Relaxed structures from a DFT study of these cases:
- an O vacancy near the interface of amorphous HfO2 on amorphous InGaZn4O7
- an O vacancy with added H near the interface of amorphous HfO2 on amorphous InGaZn4O7

They can include metastable forms and reference structures, such as a clean host or a free molecule. Learned potentials proposed many of the starting structures, and made any amorphous part.

A periodic cell (Ga11HHf40In11O156Zn44, charge +3), relaxed in r2SCAN:
263
Lattice="11 0 0 0 11 0 0 0 26.5684" pbc="T T T"
O 4.363 8.622 0.166
O 10.954 7.101 0.542
O 2.947 6.462 0.67
In 1.456 2.483 0.856
O 6.764 8.927 0.889
O 9.709 9.465 0.853
Zn 0.15 10.75 1.033
Zn 7.319 7.068 1.085
O 6.16 5.508 1.337
Zn 5.923 1.766 1.397
Zn 2.812 8.336 1.43
O 1.299 4.447 1.472
O 1.826 9.927 1.549
O 5.187 10.958 1.501
In 7.979 10.468 1.561
O 10.856 1.518 2.022
Zn 4.408 5.984 1.968
Zn 3.334 0.03 2.075
Zn 10.181 7.909 2.151
O 7.782 1.38 2.341
O 2.616 1.801 2.467
Zn 5.509 9.121 2.465
O 5.42 3.143 2.64
O 8.912 4.055 2.602
Zn 6.93 4.283 2.656
Ga 9.299 2.291 2.751
O 8.442 7.196 2.758
O 4.213 7.777 2.875
Zn 1.5 5.141 3.203
O 7.071 9.884 3.546
O 3.462 5.384 3.643
O 0.144 6.477 3.634
Zn 0.983 1.747 3.713
In 3.725 3.135 3.732
O 10.257 9.132 3.902
O 4.042 10.534 3.91
In 9.075 5.619 4.023
Zn 5.837 0.22 4.308
O 1.709 3.451 4.397
Zn 8.203 8.569 4.36
O 9.952 1.794 4.502
O 7.136 4.74 4.597
Ga 3.616 7.054 4.556
Ga 0.414 7.925 4.745
O 2.207 8.348 4.73
Zn 10.097 10.873 4.724
O 4.971 1.979 5.099
Ga 2.796 10.065 5.102
O 1.31 0.292 5.185
Zn 6.32 3.271 5.465
O 8.195 7.11 5.645
Zn 1.052 4.586 5.834
O 10.042 4.869 5.778
O 4.985 7.32 5.756
Zn 6.484 6.088 5.893
Zn 9.577 2.98 6.061
O 9.007 10.31 6.226
O 2.316 5.965 6.298
O 6.176 10.748 6.285
O 10.972 7.813 6.521
Zn 4.624 0.98 6.732
Ga 1.161 1.34 6.726
Zn 5.483 8.941 6.663
O 7.848 2.32 6.77
O 3.65 9.936 6.765
O 0.439 2.994 6.942
O 5.525 4.566 6.917
Ga 7.758 0.423 6.957
In 9.464 6.401 7.185
Zn 3.817 5.328 7.367
Zn 10.381 9.495 7.385
O 2.786 1.23 7.627
Zn 1.666 7.201 7.703
O 0 0.371 7.819
O 7.891 5.372 8.193
O 5.39 1.922 8.338
O 6.395 8.164 8.337
In 6.772 3.535 8.358
Ga 2.745 10.417 8.381
O 1.564 8.98 8.499
Zn 0.808 4.075 8.597
O 0.007 5.874 8.645
O 7.593 0.067 8.81
O 2.76 4.173 8.774
O 3.503 6.787 8.844
Zn 3.592 2.487 9.004
O 9.727 8.432 8.98
Zn 4.599 8.272 9.376
Ga 0.224 1.096 9.5
In 7.858 9.103 9.516
Zn 5.709 0.5 9.617
In 6.679 6.277 9.636
O 4.237 10.17 9.561
O 1.786 0.214 9.938
O 0.072 2.817 9.86
O 5.502 4.563 10.155
In 0.442 9.364 10.227
Zn 8.311 1.193 10.307
O 7.727 3.021 10.289
Ga 10.279 6.393 10.279
In 3.521 5.365 10.414
O 9.987 0.111 10.54
O 4.101 1.865 10.792
O 8.447 6.329 10.839
O 5.687 7.627 10.861
O 0.313 7.57 11.202
O 6.645 0.726 11.383
Zn 5.93 2.757 11.375
Zn 8.637 4.337 11.403
O 10.515 4.944 11.499
In 3.382 10.872 11.485
Zn 0.612 3.339 11.62
O 8.074 9.142 11.595
O 2.357 4.265 11.832
O 1.648 9.762 12.085
O 3.469 6.619 12.204
Zn 9.41 10.417 12.247
Zn 3.233 2.633 12.348
Zn 1.933 7.862 12.306
O 4.657 9.523 12.542
Zn 6.516 10.082 12.483
Zn 8.099 7.375 12.556
Ga 4.958 7.649 12.643
H 7.606 1.063 12.914
O 0.045 2.255 13.096
Zn 10.918 5.671 13.212
O 5.492 3.207 13.286
O 8.313 3.942 13.307
O 3.605 0.902 13.356
O 8.442 0.866 13.388
O 6.407 6.73 13.38
Zn 2.715 5.246 13.618
Ga 9.32 2.506 13.845
O 10.216 9.835 13.84
Zn 1.099 10.66 13.777
Zn 6.559 4.772 13.899
O 9.385 6.737 13.925
O 1.329 6.923 13.867
O 7.066 9.386 14.241
O 2.71 3.202 14.257
Zn 10.733 8.076 14.484
Zn 4.105 10.147 14.525
O 4.463 8.041 14.688
Hf 4.469 2.298 14.807
O 10.784 4.448 14.769
O 2.231 9.51 14.908
Hf 0.887 2.686 15.101
Hf 8.657 10.202 15.286
O 1.278 0.768 15.369
O 9.876 1.963 15.522
O 2.971 5.648 15.501
Hf 6.399 7.746 15.513
Hf 9.175 5.383 15.583
O 7.134 5.802 15.581
Hf 2.557 7.614 15.652
O 4.809 0.603 15.87
O 4.907 3.719 16.113
O 8.456 8.292 16.1
O 0.617 7.827 16.236
O 7.604 0.567 16.314
O 8.162 3.797 16.27
O 10.274 10.003 16.483
O 1.723 3.306 16.816
Hf 1.333 10.316 16.878
O 5.294 6.606 17.015
O 5.882 9.119 16.955
Hf 3.263 4.64 17.244
Hf 8.737 2.078 17.298
O 9.753 6.092 17.319
O 2.875 8.851 17.286
Hf 6.518 4.712 17.435
Hf 10.076 8.113 17.542
Hf 5.886 0.091 17.599
O 1.916 0.787 18.008
O 10.188 3.537 18.168
Hf 4.479 7.972 18.243
O 10.188 1.031 18.298
O 2.909 6.33 18.28
O 7.212 2.944 18.36
Hf 0.846 2.352 18.587
O 4.823 4.323 18.551
O 0.263 9.501 18.649
O 7.558 0.411 18.825
O 7.563 5.809 18.756
O 8.669 8.737 18.894
O 4.801 9.94 18.925
O 5.082 1.525 19.169
O 2.275 3.88 19.197
Hf 9.43 5.103 19.283
O 0.327 7.002 19.385
Hf 9.368 10.632 19.588
O 5.611 7.464 19.854
Hf 4.15 3.267 20.138
Hf 1.785 5.734 20.143
Hf 7.155 2.019 20.308
Hf 7.624 7.768 20.338
Hf 1.051 8.802 20.387
Hf 4.334 0.004 20.521
O 8.565 3.674 20.463
O 2.375 10.365 20.505
O 0.598 2.037 20.563
O 2.747 7.606 20.645
O 10.894 4.731 20.75
O 8.939 1.158 20.815
O 8.945 6.463 20.933
O 5.862 3.424 21.13
O 10.858 10.376 21.072
O 3.311 1.692 21.177
O 3.54 5.021 21.2
O 8.332 9.553 21.267
O 6.155 0.524 21.379
Hf 9.958 2.747 21.629
Hf 4.66 7.409 21.703
Hf 1.567 0.725 21.858
O 4.666 9.485 21.876
O 10.933 8.015 22.075
O 6.676 8.036 22.182
O 1.383 5.961 22.319
Hf 10.178 5.932 22.504
O 5.731 5.904 22.649
O 7.838 2.53 22.69
Hf 6.521 10.089 22.749
Hf 9.853 9.872 22.863
O 10.812 1.167 22.956
O 1.714 3.272 22.973
Hf 6.537 4.085 22.988
O 1.656 9.738 22.98
O 10.276 3.966 23.227
Hf 2.939 4.694 23.162
O 8.247 5.498 23.424
O 3.546 7.292 23.379
Hf 1.516 7.732 23.47
O 4.611 3.499 23.645
O 8.248 10.886 23.566
O 2.354 1.01 23.782
O 8.818 8.26 23.78
Hf 7.082 7.086 24.103
O 5.699 0.582 24.213
Hf 0.526 2.479 24.504
O 10.941 6.715 24.469
O 5.995 8.877 24.512
Hf 7.748 1.516 24.67
O 10.784 9.653 24.716
Hf 4.042 1.901 24.863
Zn 9.123 4.152 24.933
O 2.447 5.684 24.873
O 7.177 3.591 24.98
Hf 1.836 10.439 24.989
O 9.531 2.09 25.12
O 5.584 6.118 25.272
O 2.137 8.425 25.29
Hf 3.898 7.171 25.485
O 2.382 2.915 25.601
Hf 9.838 8.083 25.64
O 3.643 0.038 25.782
O 10.963 4.1 25.754
O 8.186 6.968 25.902
O 0.805 0.866 26.049
Hf 5.535 10.176 26.065
O 7.263 0.384 26.317
Zn 5.889 4.401 26.26
O 5.109 2.6 26.383
Hf 1.089 5.619 26.414

A periodic cell (Ga11HHf40In11O156Zn44, charge +3), relaxed in r2SCAN:
263
Lattice="11 0 0 0 11 0 0 0 26.5684" pbc="T T T"
O 4.384 8.575 0.135
O 10.933 7.084 0.558
O 2.932 6.442 0.67
In 1.47 2.496 0.818
O 6.758 8.914 0.917
O 9.707 9.461 0.867
Zn 0.136 10.759 1.039
Zn 7.316 7.057 1.099
O 6.155 5.492 1.339
Zn 5.932 1.74 1.398
Zn 2.82 8.329 1.412
O 1.306 4.44 1.462
O 1.842 9.931 1.451
O 5.192 10.934 1.508
In 7.978 10.452 1.587
O 10.861 1.524 2.014
Zn 4.406 5.985 1.968
Zn 3.332 0.026 2.053
Zn 10.17 7.903 2.165
O 7.786 1.365 2.36
O 2.617 1.802 2.433
Zn 5.501 9.108 2.502
O 8.917 4.048 2.609
O 5.446 3.105 2.66
Zn 6.936 4.271 2.659
Ga 9.303 2.282 2.764
O 8.434 7.188 2.765
O 4.184 7.771 2.867
Zn 1.491 5.131 3.194
O 3.461 5.362 3.618
O 0.144 6.473 3.628
O 7.059 9.877 3.569
Zn 0.984 1.748 3.697
In 3.721 3.129 3.712
O 10.258 9.134 3.891
O 4.031 10.549 3.905
In 9.074 5.616 4.036
Zn 5.83 0.25 4.291
O 1.707 3.442 4.386
Zn 8.214 8.576 4.381
O 9.954 1.787 4.514
O 7.136 4.726 4.598
Ga 3.573 7.022 4.562
Ga 0.412 7.926 4.736
O 2.199 8.36 4.695
Zn 10.125 10.865 4.755
O 4.949 1.989 5.109
Ga 2.79 10.066 5.1
O 1.303 0.295 5.184
Zn 6.31 3.268 5.462
O 8.203 7.095 5.632
O 4.987 7.312 5.698
Zn 1.045 4.592 5.819
O 10.047 4.88 5.789
Zn 6.487 6.089 5.878
Zn 9.571 2.993 6.072
O 2.34 5.979 6.226
O 9.04 10.245 6.239
O 6.176 10.767 6.269
O 10.998 7.816 6.51
Zn 5.505 8.946 6.556
Zn 4.603 0.977 6.728
Ga 1.143 1.347 6.726
O 7.855 2.272 6.772
O 3.635 9.924 6.766
Ga 7.79 0.368 6.944
O 0.443 3.009 6.944
O 5.545 4.565 6.934
In 9.47 6.445 7.204
Zn 3.809 5.301 7.309
Zn 10.412 9.46 7.471
O 2.768 1.223 7.629
Zn 1.635 7.188 7.708
O 10.965 0.4 7.824
O 7.964 5.262 8.151
O 6.407 8.132 8.176
In 6.79 3.461 8.35
O 5.349 1.901 8.362
Ga 2.715 10.419 8.382
O 1.461 9.026 8.495
Zn 0.796 4.097 8.599
O 0.079 5.909 8.637
O 2.767 4.154 8.747
O 3.451 6.806 8.751
O 7.623 10.987 8.791
O 9.586 8.193 8.91
Zn 3.56 2.453 9.044
Zn 4.622 8.262 9.167
Zn 5.734 0.374 9.477
Ga 0.217 1.13 9.498
In 6.729 6.186 9.513
O 4.206 10.14 9.544
In 7.775 9.002 9.55
O 0.104 2.845 9.879
O 1.792 0.249 9.953
O 5.485 4.56 10.127
Ga 10.257 6.528 10.22
Zn 8.274 1.139 10.323
O 7.764 3.009 10.292
In 3.507 5.397 10.323
In 0.542 9.483 10.34
O 10.006 0.095 10.531
O 5.805 7.651 10.615
O 8.426 6.337 10.822
O 3.986 1.889 10.892
O 6.522 0.74 11.236
O 0.31 7.675 11.212
Zn 6.009 2.705 11.389
Zn 8.677 4.361 11.408
O 10.531 5.037 11.449
In 3.525 10.921 11.55
Zn 0.585 3.402 11.643
O 8.015 9.181 11.607
O 2.317 4.41 11.835
O 3.52 6.722 12.056
O 1.785 9.859 12.168
Zn 3.387 2.913 12.334
Ga 5.104 7.645 12.319
Zn 1.976 7.937 12.332
Zn 9.332 10.469 12.259
Zn 8.138 7.429 12.534
O 4.723 9.423 12.457
Zn 6.527 10.406 12.643
O 10.966 2.292 13.075
O 5.388 3.319 13.204
Zn 10.931 5.7 13.187
O 8.303 3.91 13.309
O 6.383 6.815 13.328
O 8.386 0.709 13.474
Zn 2.733 5.439 13.489
O 4.226 0.654 13.62
Ga 9.177 2.342 13.78
O 1.344 6.965 13.848
O 10.204 9.767 13.8
Zn 1.02 10.579 13.849
Zn 6.54 4.799 13.866
O 9.373 6.733 13.905
O 2.724 2.932 14.167
O 6.983 9.469 14.267
Zn 4.008 9.865 14.406
Zn 10.733 8.059 14.482
Hf 4.484 2.303 14.802
O 10.863 4.521 14.775
Hf 0.814 2.675 15.033
O 4.374 8.009 14.954
O 2.148 9.455 15.025
Hf 8.596 10.353 15.195
O 2.957 5.54 15.341
O 1.223 0.758 15.36
O 9.829 2.022 15.521
Hf 9.179 5.344 15.536
O 7.144 5.803 15.469
Hf 6.401 7.778 15.452
Hf 2.498 7.501 15.836
O 8.382 8.364 16.039
O 4.973 3.825 16.066
O 7.494 0.693 16.3
O 8.143 3.832 16.332
O 0.534 7.807 16.269
O 10.187 10.055 16.444
O 4.431 1.007 16.491
O 1.743 3.278 16.746
O 5.839 9.295 16.869
Hf 1.284 10.311 16.888
H 3.583 1.026 17.021
Hf 3.282 4.619 17.127
O 5.651 6.729 17.128
Hf 8.739 2.126 17.348
O 9.642 6.131 17.287
Hf 9.899 8.179 17.422
O 2.837 8.997 17.396
Hf 6.547 4.801 17.451
Hf 5.967 0.175 17.717
O 3.046 6.534 17.69
O 2.023 0.82 17.948
Hf 4.578 8.121 18.12
O 10.218 3.57 18.193
O 10.255 1.037 18.274
O 7.239 3.009 18.434
Hf 0.877 2.363 18.55
O 4.803 4.396 18.523
O 0.18 9.451 18.639
O 7.648 0.494 18.844
O 7.596 5.857 18.897
O 8.599 8.76 18.892
O 4.941 9.974 19.009
O 2.275 3.975 19.146
O 5.14 1.557 19.248
Hf 9.479 5.157 19.313
O 0.371 6.851 19.429
Hf 9.412 10.628 19.612
O 5.545 7.491 19.831
Hf 4.179 3.285 20.118
Hf 7.598 7.696 20.296
Hf 1.07 8.734 20.335
Hf 7.208 2.065 20.385
Hf 1.684 5.609 20.367
O 0.647 2.015 20.523
O 8.617 3.697 20.515
O 2.41 10.304 20.529
Hf 4.364 0.012 20.584
O 2.706 7.477 20.692
O 9.012 1.177 20.829
O 10.886 4.675 20.84
O 8.985 6.484 20.981
O 5.868 3.467 21.134
O 10.904 10.329 21.064
O 3.316 1.7 21.16
O 3.485 4.892 21.308
O 8.362 9.545 21.277
O 6.2 0.516 21.404
Hf 10.043 2.764 21.631
Hf 4.653 7.396 21.698
Hf 1.583 0.703 21.867
O 4.689 9.474 21.906
O 0.003 7.966 22.057
O 6.693 8.002 22.154
O 1.36 5.854 22.439
O 5.725 5.895 22.634
Hf 10.098 5.958 22.63
O 7.774 2.492 22.687
Hf 6.589 10.041 22.715
O 1.604 3.131 22.886
Hf 9.902 9.82 22.851
O 10.816 1.113 22.952
Hf 6.513 4.071 23.022
O 1.629 9.709 23.028
Hf 2.863 4.512 23.241
O 10.23 3.952 23.282
O 3.577 7.34 23.408
O 8.207 5.45 23.466
Hf 1.555 7.692 23.478
O 8.286 10.812 23.6
O 4.602 3.435 23.653
O 8.91 8.117 23.707
O 2.404 0.94 23.785
Hf 7.075 7.071 24.095
O 5.717 0.563 24.229
Hf 0.485 2.417 24.517
O 10.963 6.687 24.522
O 6.089 8.879 24.506
Hf 7.738 1.459 24.658
O 10.757 9.651 24.752
Hf 4.069 1.825 24.876
O 2.452 5.653 24.874
O 7.172 3.535 25.014
Zn 9.108 4.076 24.995
Hf 1.84 10.393 25.021
O 9.523 2.034 25.138
O 5.593 6.071 25.255
O 2.113 8.376 25.318
O 2.379 2.927 25.501
Hf 3.901 7.115 25.486
Hf 9.843 8.072 25.66
O 10.964 4.057 25.784
O 3.658 10.993 25.806
O 8.164 7.004 25.902
O 0.824 0.869 26.048
Hf 5.559 10.136 26.076
O 7.264 0.37 26.337
Zn 5.883 4.364 26.282
O 5.065 2.584 26.415
Hf 1.076 5.618 26.408

A periodic cell (Ga11HHf40In11O156Zn44, charge +3), relaxed in r2SCAN:
263
Lattice="11 0 0 0 11 0 0 0 26.5684" pbc="T T T"
O 4.4 8.59 0.129
O 10.967 7.091 0.557
O 2.968 6.426 0.655
In 1.446 2.5 0.861
O 6.76 8.907 0.929
O 9.704 9.447 0.888
Zn 0.103 10.773 1.036
Zn 7.319 7.051 1.096
O 1.881 9.963 1.218
O 6.158 5.496 1.333
Zn 5.905 1.751 1.428
Zn 2.836 8.333 1.396
O 1.284 4.456 1.468
O 5.196 10.939 1.491
In 7.971 10.444 1.611
Zn 3.327 0.034 2.021
O 10.826 1.519 2.034
Zn 4.409 5.964 1.99
Zn 10.156 7.873 2.171
O 7.752 1.368 2.358
O 2.588 1.782 2.465
Zn 5.484 9.106 2.501
O 5.353 3.168 2.59
O 8.881 4.045 2.625
Zn 6.896 4.264 2.676
Ga 9.266 2.281 2.788
O 8.415 7.186 2.772
O 4.156 7.772 2.861
Zn 1.464 5.146 3.203
O 3.433 5.373 3.631
O 0.108 6.484 3.631
O 7.03 9.876 3.585
Zn 0.945 1.751 3.72
In 3.693 3.134 3.735
O 10.215 9.147 3.908
O 4.005 10.544 3.879
In 9.029 5.614 4.054
Zn 5.808 0.224 4.336
O 1.673 3.455 4.39
Zn 8.181 8.57 4.392
O 9.907 1.788 4.536
O 7.09 4.716 4.605
Ga 3.534 7.033 4.576
O 2.157 8.374 4.662
Ga 0.371 7.935 4.75
Zn 10.06 10.866 4.8
O 4.959 1.985 5.079
Ga 2.759 10.075 5.082
O 1.267 0.296 5.168
Zn 6.311 3.259 5.535
O 8.145 7.091 5.638
O 4.955 7.342 5.702
Zn 1.009 4.614 5.825
O 10.005 4.894 5.804
Zn 6.426 6.084 5.877
Zn 9.526 3.005 6.096
O 2.312 6.003 6.23
O 8.983 10.253 6.291
O 6.155 10.781 6.338
O 10.954 7.816 6.516
Zn 5.462 8.956 6.61
Zn 4.574 1.007 6.714
Ga 1.102 1.358 6.707
O 3.597 9.933 6.744
O 7.81 2.302 6.81
O 0.404 3.018 6.925
O 5.49 4.574 6.937
Ga 7.769 0.4 7.034
In 9.402 6.456 7.223
Zn 3.759 5.308 7.351
Zn 10.384 9.454 7.492
O 2.742 1.247 7.574
Zn 1.589 7.182 7.73
O 10.94 0.394 7.793
O 7.892 5.297 8.203
O 5.29 1.936 8.347
O 6.36 8.174 8.252
Ga 2.672 10.451 8.348
In 6.72 3.507 8.42
O 1.436 9.039 8.478
Zn 0.722 4.095 8.588
O 0.039 5.918 8.629
O 2.688 4.176 8.743
O 3.405 6.809 8.815
O 7.631 0.062 8.905
O 9.511 8.15 8.883
Zn 3.482 2.466 9.017
Zn 4.56 8.265 9.252
Zn 5.727 0.39 9.4
Ga 0.127 1.1 9.486
In 6.64 6.3 9.537
O 4.169 10.157 9.498
In 7.783 9.066 9.599
O 10.942 2.828 9.822
O 1.784 0.318 9.913
O 5.439 4.651 10.1
Ga 10.198 6.582 10.192
O 7.574 2.991 10.369
In 3.458 5.359 10.377
In 0.622 9.504 10.359
O 10.039 10.971 10.515
O 5.77 7.798 10.736
Zn 8.111 1.152 10.751
O 8.361 6.389 10.805
O 3.893 2.031 10.869
O 0.283 7.687 11.198
O 6.173 0.633 11.288
Zn 8.57 4.397 11.304
Zn 5.781 2.682 11.412
O 10.445 5.073 11.4
Zn 0.519 3.476 11.508
In 3.628 10.941 11.47
O 8.077 9.204 11.664
O 2.254 4.399 11.842
O 3.56 6.677 12.13
O 1.855 9.803 12.123
Zn 2.001 7.862 12.234
Zn 9.513 10.419 12.31
Zn 2.896 2.641 12.376
Zn 8.102 7.409 12.525
Ga 5.054 7.726 12.467
Zn 6.659 10.295 12.64
O 4.763 9.568 12.667
O 8.442 0.992 12.777
O 0.085 2.456 13.083
O 8.338 4.001 13.224
Zn 10.839 5.616 13.182
O 5.476 3.191 13.338
O 3.37 0.897 13.404
O 6.38 6.792 13.357
Ga 9.227 2.427 13.605
Zn 2.722 5.314 13.615
Zn 6.617 4.765 13.813
O 9.412 6.807 13.841
O 1.41 6.928 13.793
Zn 1.489 10.888 13.779
O 10.185 9.798 13.948
O 2.63 3.272 14.261
Zn 10.877 8.056 14.33
O 7.071 9.38 14.363
Zn 4.189 10.086 14.59
Hf 4.388 2.333 14.778
O 4.414 8.057 14.813
O 10.763 4.66 14.902
O 2.219 9.593 15.041
Hf 0.75 2.832 15.096
H 7.119 0.768 15.382
O 1.163 0.884 15.445
O 9.74 2.073 15.375
Hf 8.781 9.815 15.405
O 2.997 5.675 15.534
O 7.059 5.745 15.515
Hf 6.303 7.678 15.497
Hf 9.173 5.687 15.678
Hf 2.519 7.624 15.669
O 4.938 0.612 15.79
O 4.858 3.678 16.135
O 8.551 7.936 16.096
O 7.634 0.514 16.165
O 0.548 7.623 16.151
O 8.311 3.998 16.416
O 10.325 9.853 16.638
O 1.687 3.356 16.833
Hf 1.357 10.421 16.929
O 5.936 9.088 16.998
O 5.301 6.567 17.056
Hf 8.868 2.2 17.245
Hf 3.265 4.629 17.251
O 2.813 8.81 17.344
Hf 6.519 4.706 17.412
O 9.861 6.027 17.529
Hf 5.865 0.051 17.646
Hf 10.378 7.979 17.762
O 2.075 0.841 18.05
O 10.3 0.986 18.166
O 10.195 3.457 18.242
O 7.222 2.852 18.272
O 2.949 6.306 18.345
Hf 4.461 7.939 18.272
Hf 0.914 2.35 18.613
O 4.841 4.281 18.558
O 7.604 0.293 18.694
O 0.411 9.562 18.747
O 7.517 5.781 18.762
O 8.795 8.687 18.863
O 4.737 9.94 18.918
O 5.139 1.487 19.18
O 2.3 3.873 19.231
Hf 9.353 5.037 19.327
O 0.477 7.119 19.404
Hf 9.464 10.601 19.527
O 5.645 7.505 19.859
Hf 7.159 1.966 20.221
Hf 4.185 3.271 20.158
Hf 1.831 5.729 20.177
Hf 7.671 7.792 20.313
O 8.521 3.627 20.484
Hf 1.153 8.845 20.499
Hf 4.376 -0.001 20.561
O 0.603 2.032 20.58
O 2.428 10.408 20.592
O 8.96 1.148 20.686
O 10.905 4.785 20.712
O 2.827 7.603 20.698
O 8.964 6.457 20.913
O 5.914 3.366 21.124
O 10.885 10.387 21.102
O 3.373 1.696 21.212
O 3.581 4.993 21.222
O 8.39 9.545 21.226
O 6.231 0.49 21.35
Hf 9.926 2.694 21.662
Hf 4.727 7.401 21.728
Hf 1.598 0.773 21.911
O 4.724 9.48 21.9
O 10.98 7.976 22.092
O 6.741 8.023 22.18
O 1.431 5.918 22.329
Hf 10.206 5.93 22.507
O 5.802 5.875 22.635
O 7.927 2.497 22.714
Hf 6.594 10.073 22.75
O 1.757 3.178 22.944
Hf 9.929 9.843 22.894
O 10.808 1.163 22.964
Hf 6.589 4.048 22.978
O 1.632 9.699 23.019
O 10.333 3.957 23.204
Hf 2.955 4.622 23.172
O 8.302 5.471 23.422
O 3.613 7.296 23.401
Hf 1.575 7.687 23.495
O 4.654 3.469 23.63
O 8.315 10.868 23.561
O 2.343 0.956 23.847
O 8.883 8.222 23.77
Hf 7.132 7.064 24.101
O 5.762 0.567 24.192
Hf 0.554 2.445 24.524
O 10.978 6.694 24.488
O 6.089 8.867 24.508
Hf 7.783 1.482 24.694
O 2.47 5.658 24.847
O 10.789 9.672 24.785
Hf 4.077 1.873 24.866
Zn 9.165 4.128 24.919
O 7.214 3.567 24.971
O 9.564 2.083 25.139
Hf 1.862 10.394 25.108
O 5.632 6.085 25.256
O 2.147 8.361 25.315
Hf 3.942 7.116 25.491
O 2.429 2.908 25.599
O 0.008 4.084 25.742
Hf 9.864 8.073 25.664
O 3.712 0.017 25.765
O 8.204 6.972 25.911
O 0.814 0.892 26.067
Hf 5.589 10.143 26.068
O 7.321 0.329 26.32
Zn 5.931 4.372 26.267
O 5.166 2.56 26.363
Hf 1.11 5.627 26.403
